Relaxed crystal structures

Ni3Al2Si2 (R-3m), relaxed in r2SCAN:
{"group": "R-3m", "cell": {"a": 3.972, "c": 18.941}, "sites": [["Ni", "3a", 0, 0, 0], ["Ni", "6c", 0, 0, 0.2447], ["Al", "6c", 0, 0, 0.3792], ["Si", "6c", 0, 0, 0.1258]]}

NiAlSi (R-3m), relaxed in r2SCAN:
{"group": "R-3m", "cell": {"a": 3.893, "c": 18.904}, "sites": [["Ni", "6c", 0, 0, 0.2443], ["Al", "6c", 0, 0, 0.3762], ["Si", "6c", 0, 0, 0.1225]]}

NiAlSi (P3m1), relaxed in r2SCAN:
{"group": "P3m1", "cell": {"a": 3.882, "c": 9.491}, "sites": [["Si", "1b", "1/3", "2/3", 0.087], ["Ni", "1c", "2/3", "1/3", 0.1576], ["Al", "1a", 0, 0, 0.2464], ["Si", "1c", "2/3", "1/3", 0.4152], ["Ni", "1a", 0, 0, 0.4929], ["Al", "1b", "1/3", "2/3", 0.5803], ["Al", "1a", 0, 0, 0.7522], ["Ni", "1b", "1/3", "2/3", 0.8466], ["Si", "1c", "2/3", "1/3", 0.9134]]}

Ni4Al3Si5 (R3m), relaxed in OFR2:
{"group": "R3m", "cell": {"a": 3.848, "c": 37.767}, "sites": [["Ni", "3a", 0, 0, 0], ["Ni", "3a", 0, 0, 0.2538], ["Ni", "3a", 0, 0, 0.5028], ["Ni", "3a", 0, 0, 0.7518], ["Si", "3a", 0, 0, 0.0641], ["Si", "3a", 0, 0, 0.3153], ["Si", "3a", 0, 0, 0.5646], ["Si", "3a", 0, 0, 0.8146], ["Si", "3a", 0, 0, 0.9396], ["Al", "3a", 0, 0, 0.1896], ["Al", "3a", 0, 0, 0.4399], ["Al", "3a", 0, 0, 0.6896]]}

Li2PdAl (P42/mmc), relaxed in r2SCAN:
{"group": "P4_2/mmc", "cell": {"a": 4.392, "c": 5.82}, "sites": [["Li", "2c", 0, 0.5, 0], ["Li", "2e", 0, 0, 0.25], ["Pd", "2d", 0, 0.5, 0.5], ["Al", "2f", 0.5, 0.5, 0.25]]}
